Relaxed structures from a DFT study of C on Si's site next to N on C's site in SiC (P63mc); 4H polytype

They can include metastable forms, forms that only their symmetry keeps from distorting, and reference structures, such as a clean host or a free molecule. Many lattices were held, and may come from another functional. Learned potentials proposed many of the starting structures, and made any amorphous part.

A supercell with the defect (48 C, 1 N and 47 Si atoms, charge +1), relaxed in r2SCAN:
96
Lattice="9.2337 5.3311 0 -9.2337 5.3311 0 0 5.3311 10.0772" pbc="T T T"
Si 1.536 2.663 0
Si 4.58 2.665 0.028
Si -6.127 5.323 0.003
Si -3.061 5.322 0.002
Si 3.057 5.298 0.029
Si 0.006 5.36 0.002
Si 1.54 8.016 0.002
Si 4.66 7.951 0.03
Si -1.558 8.056 0.027
C 5.772 5.109 0.161
C 6.089 5.291 1.655
C -1.545 2.634 1.85
C 1.53 2.66 1.893
C -6.162 5.322 1.893
C -3.084 5.319 1.889
C -0.011 5.326 1.89
C 3.055 5.324 1.903
C -4.633 7.976 1.901
C -1.547 7.983 1.894
C 1.527 7.996 1.889
C 4.603 7.996 1.898
C -0.029 10.675 1.851
Si -0.012 1.773 2.519
Si -4.621 4.441 2.532
Si -1.548 4.425 2.51
Si 1.519 4.434 2.531
Si 4.57 4.409 2.518
Si -6.174 7.091 2.534
Si -3.084 7.092 2.527
Si -0.005 7.101 2.525
Si 3.064 7.109 2.529
Si 6.133 7.087 2.455
Si -1.566 9.763 2.45
Si 1.523 9.773 2.512
C -1.539 4.433 4.408
C 1.538 4.441 4.42
C -6.16 7.103 4.426
C -3.077 7.102 4.417
C -0.002 7.107 4.414
C 3.077 7.109 4.42
C 6.152 7.084 4.372
C -4.61 9.765 4.407
C -1.556 9.783 4.365
C 1.533 9.778 4.411
C 4.624 9.774 4.43
C -0.007 12.445 4.416
Si -3.064 5.333 5.047
Si -0.001 5.33 5.038
Si 3.079 5.331 5.038
Si -7.699 7.998 5.044
Si -1.541 8.004 5.022
Si 1.535 8 5.037
Si 4.623 7.994 5.035
Si 7.68 7.994 5.035
Si -3.077 10.659 5.03
Si -0.009 10.669 5.024
Si -4.616 7.978 5.051
Si 3.08 10.661 5.05
C 0.011 5.335 6.927
C -1.53 8.012 6.918
C 1.542 7.999 6.925
C 4.632 8.009 6.941
C -6.137 10.658 6.927
C -3.071 10.661 6.92
C 0.001 10.675 6.919
C 3.095 10.662 6.95
C 1.539 13.334 6.932
C -4.609 7.972 6.959
C 6.201 10.688 6.952
C -1.562 13.345 6.95
Si 1.557 6.221 7.551
Si -1.488 6.254 7.575
Si -6.146 8.879 7.562
Si -3.072 8.883 7.553
Si 0.008 8.903 7.551
Si 3.075 8.882 7.557
Si 6.142 8.944 7.591
Si 4.659 11.51 7.594
Si -4.601 11.557 7.552
Si -1.541 11.564 7.557
Si 1.548 11.56 7.553
Si -0.004 14.225 7.553
N -1.306 6.357 9.346
C 1.578 6.214 9.449
C -3.055 8.853 9.448
C 0.013 8.922 9.448
C -0.019 14.255 9.448
C -6.121 8.855 9.458
C 3.067 8.879 9.458
C -4.584 11.563 9.451
C -1.549 11.597 9.454
C 1.564 11.573 9.452
C 6.1 9.107 9.565
C 4.778 11.392 9.567
Si 0.012 5.377 10.036
Si -1.494 7.987 10.037

A supercell with the defect (48 C, 1 N and 47 Si atoms, charge +1), relaxed in HSE06:
96
Lattice="9.2337 5.3311 0 -9.2337 5.3311 0 0 5.3311 10.0772" pbc="T T T"
Si 1.535 2.663 0
Si 4.579 2.665 0.029
Si -6.126 5.322 0.003
Si -3.06 5.322 0.002
Si 3.057 5.298 0.029
Si 0.006 5.361 0.001
Si 4.661 7.949 0.029
Si 1.54 8.017 0.001
Si -1.559 8.057 0.027
C 5.765 5.105 0.164
C 6.087 5.29 1.65
C -1.546 2.633 1.85
C 1.53 2.659 1.893
C -6.162 5.322 1.893
C -3.084 5.319 1.889
C -0.011 5.326 1.89
C 3.054 5.324 1.903
C -4.634 7.976 1.902
C -1.548 7.983 1.895
C 1.527 7.996 1.889
C 4.603 7.996 1.899
C -0.029 10.675 1.85
Si -1.567 9.763 2.449
Si -0.012 1.773 2.519
Si -4.621 4.441 2.533
Si -1.548 4.424 2.509
Si 1.518 4.433 2.531
Si 4.569 4.409 2.518
Si -6.174 7.091 2.535
Si -3.084 7.092 2.527
Si -0.005 7.101 2.525
Si 3.064 7.109 2.529
Si 6.132 7.086 2.453
Si 1.522 9.774 2.511
C -1.539 4.433 4.408
C 1.538 4.441 4.42
C -6.16 7.102 4.426
C -3.078 7.102 4.417
C -0.002 7.107 4.414
C 3.077 7.109 4.421
C 6.152 7.083 4.372
C -4.61 9.765 4.407
C -1.556 9.784 4.364
C 1.533 9.778 4.411
C 4.624 9.774 4.43
C -0.008 12.445 4.416
Si -3.064 5.333 5.047
Si -0.001 5.33 5.037
Si 3.079 5.331 5.038
Si -7.699 7.998 5.044
Si -1.541 8.004 5.022
Si 1.535 8 5.037
Si 4.623 7.994 5.035
Si 7.679 7.994 5.036
Si -3.077 10.658 5.03
Si -0.01 10.669 5.023
Si -4.616 7.978 5.051
Si 3.08 10.66 5.05
C 0.012 5.335 6.927
C -1.529 8.013 6.917
C 1.542 7.999 6.925
C 4.632 8.009 6.942
C -6.136 10.658 6.927
C -3.071 10.661 6.921
C 0.001 10.676 6.919
C 1.539 13.334 6.932
C -4.609 7.971 6.96
C 3.096 10.662 6.951
C 6.202 10.689 6.952
C -1.563 13.345 6.952
Si 1.557 6.221 7.551
Si -1.487 6.255 7.576
Si -6.146 8.879 7.562
Si -3.072 8.883 7.553
Si 0.008 8.904 7.55
Si 3.075 8.882 7.557
Si 6.141 8.945 7.593
Si 4.66 11.509 7.596
Si -4.601 11.557 7.552
Si -1.541 11.564 7.557
Si 1.548 11.559 7.553
Si -0.004 14.225 7.553
N -1.303 6.359 9.345
C 1.58 6.214 9.448
C -3.055 8.853 9.448
C 0.014 8.924 9.448
C -0.019 14.256 9.448
C -6.12 8.854 9.458
C 3.067 8.879 9.457
C -4.583 11.563 9.451
C -1.55 11.599 9.454
C 1.566 11.574 9.452
C 6.098 9.113 9.568
C 4.782 11.388 9.57
Si 0.013 5.379 10.034
Si -1.492 7.987 10.035

A supercell with the defect (48 C, 1 N and 47 Si atoms, charge +1), relaxed in PBEsol:
96
Lattice="9.2337 5.3311 0 -9.2337 5.3311 0 0 5.3311 10.0772" pbc="T T T"
Si 1.536 2.663 0
Si 4.584 2.667 0.026
Si -6.125 5.323 0.003
Si -3.06 5.32 0.002
Si 3.061 5.301 0.027
Si 0.007 5.362 0.002
Si 4.659 7.946 0.027
Si 1.539 8.018 0.001
Si -1.563 8.057 0.025
C 5.776 5.112 0.159
C 6.091 5.292 1.645
C -1.546 2.633 1.851
C 1.532 2.66 1.893
C -6.162 5.322 1.893
C -3.084 5.318 1.889
C -0.011 5.326 1.89
C 3.057 5.325 1.902
C -4.631 7.977 1.901
C -1.548 7.983 1.895
C 1.526 7.996 1.889
C 4.602 7.996 1.899
C -0.029 10.675 1.852
Si -1.57 9.766 2.45
Si -0.011 1.774 2.52
Si -4.621 4.44 2.533
Si -1.548 4.423 2.51
Si 1.52 4.435 2.531
Si 4.574 4.412 2.518
Si -6.173 7.092 2.534
Si -3.083 7.091 2.527
Si -0.006 7.101 2.525
Si 3.064 7.11 2.53
Si 6.133 7.082 2.454
Si 1.521 9.774 2.512
C -1.539 4.432 4.408
C 1.539 4.442 4.42
C -6.16 7.103 4.425
C -3.078 7.102 4.418
C -0.002 7.107 4.414
C 3.078 7.11 4.421
C 6.152 7.083 4.371
C -4.609 9.765 4.408
C -1.556 9.784 4.363
C 1.534 9.779 4.411
C 4.624 9.774 4.43
C -0.007 12.445 4.416
Si -3.065 5.333 5.048
Si -0.002 5.33 5.038
Si 3.08 5.331 5.037
Si -7.699 7.999 5.044
Si -1.541 8.005 5.022
Si 1.534 8 5.037
Si 4.624 7.994 5.035
Si 7.678 7.994 5.037
Si -3.077 10.659 5.032
Si -0.01 10.668 5.023
Si -4.616 7.978 5.052
Si 3.08 10.661 5.051
C 0.01 5.335 6.927
C -1.531 8.012 6.918
C 1.541 7.999 6.925
C 4.632 8.009 6.941
C -6.137 10.658 6.927
C -3.071 10.66 6.921
C 0.001 10.675 6.919
C 1.539 13.334 6.932
C -4.611 7.971 6.96
C 3.095 10.662 6.95
C 6.2 10.688 6.951
C -1.564 13.344 6.951
Si 1.556 6.22 7.551
Si -1.491 6.253 7.574
Si -6.148 8.88 7.562
Si -3.073 8.883 7.553
Si 0.007 8.903 7.551
Si 3.075 8.882 7.556
Si 6.141 8.943 7.596
Si 4.658 11.51 7.599
Si -4.602 11.557 7.552
Si -1.541 11.563 7.557
Si 1.547 11.559 7.552
Si -0.005 14.224 7.552
C 1.579 6.213 9.449
N -1.317 6.351 9.351
C -3.057 8.852 9.448
C 0.012 8.923 9.448
C -0.02 14.253 9.448
C -6.12 8.855 9.458
C 3.069 8.879 9.456
C -4.581 11.563 9.45
C -1.549 11.598 9.454
C 1.567 11.575 9.451
C 6.102 9.117 9.567
C 4.787 11.388 9.569
Si 0.011 5.375 10.037
Si -1.495 7.988 10.038

A supercell with the defect (48 C, 1 N and 47 Si atoms, charge +1), relaxed in RPBE:
96
Lattice="9.2337 5.3311 0 -9.2337 5.3311 0 0 5.3311 10.0772" pbc="T T T"
Si 1.536 2.663 0
Si 4.585 2.666 0.026
Si -6.125 5.322 0.003
Si -3.06 5.32 0.002
Si 3.061 5.301 0.026
Si 0.007 5.362 0.001
Si 4.658 7.947 0.027
Si 1.539 8.018 0
Si -1.562 8.056 0.025
C 5.778 5.113 0.159
C 6.093 5.294 1.651
C -1.546 2.633 1.852
C 1.531 2.66 1.893
C -6.162 5.322 1.893
C -3.084 5.318 1.889
C -0.011 5.326 1.89
C 3.057 5.325 1.902
C -4.631 7.977 1.901
C -1.548 7.983 1.895
C 1.527 7.996 1.889
C 4.603 7.996 1.899
C -0.029 10.674 1.852
Si -0.011 1.774 2.52
Si -4.621 4.441 2.533
Si -1.548 4.423 2.511
Si 1.52 4.435 2.531
Si 4.575 4.412 2.518
Si -6.173 7.092 2.534
Si -3.084 7.091 2.527
Si -0.005 7.101 2.525
Si 3.064 7.11 2.53
Si 6.133 7.083 2.456
Si -1.569 9.765 2.451
Si 1.521 9.774 2.512
C -1.539 4.433 4.408
C 1.539 4.442 4.419
C -6.16 7.103 4.425
C -3.078 7.102 4.418
C -0.002 7.107 4.414
C 3.078 7.11 4.421
C 6.152 7.083 4.371
C -4.609 9.765 4.408
C -1.555 9.784 4.364
C 1.534 9.779 4.411
C 4.624 9.774 4.43
C -0.007 12.445 4.416
Si -3.065 5.332 5.048
Si -0.002 5.33 5.037
Si 3.08 5.331 5.037
Si -7.699 7.998 5.044
Si -1.541 8.005 5.021
Si 1.535 8 5.037
Si 4.624 7.994 5.035
Si 7.678 7.994 5.037
Si -3.076 10.659 5.032
Si -0.01 10.668 5.024
Si -4.616 7.978 5.052
Si 3.08 10.661 5.05
C 0.011 5.335 6.927
C -1.53 8.013 6.918
C 1.541 7.999 6.925
C 4.633 8.009 6.941
C -6.137 10.658 6.927
C -3.071 10.66 6.921
C 0.001 10.675 6.919
C 1.539 13.334 6.932
C -4.611 7.971 6.96
C 3.095 10.662 6.95
C 6.201 10.688 6.951
C -1.563 13.344 6.951
Si 1.556 6.221 7.551
Si -1.491 6.253 7.573
Si -6.147 8.879 7.562
Si -3.073 8.883 7.553
Si 0.008 8.903 7.551
Si 3.075 8.882 7.556
Si 6.142 8.942 7.595
Si 4.657 11.511 7.598
Si -4.602 11.557 7.552
Si -1.541 11.563 7.557
Si 1.547 11.559 7.552
Si -0.005 14.224 7.553
C 1.578 6.214 9.448
N -1.323 6.348 9.354
C -3.057 8.853 9.448
C 0.013 8.922 9.448
C -0.02 14.253 9.448
C -6.12 8.855 9.457
C 3.069 8.879 9.456
C -4.582 11.563 9.45
C -1.549 11.597 9.454
C 1.566 11.575 9.451
C 6.103 9.112 9.564
C 4.783 11.392 9.566
Si 0.012 5.375 10.037
Si -1.496 7.988 10.038
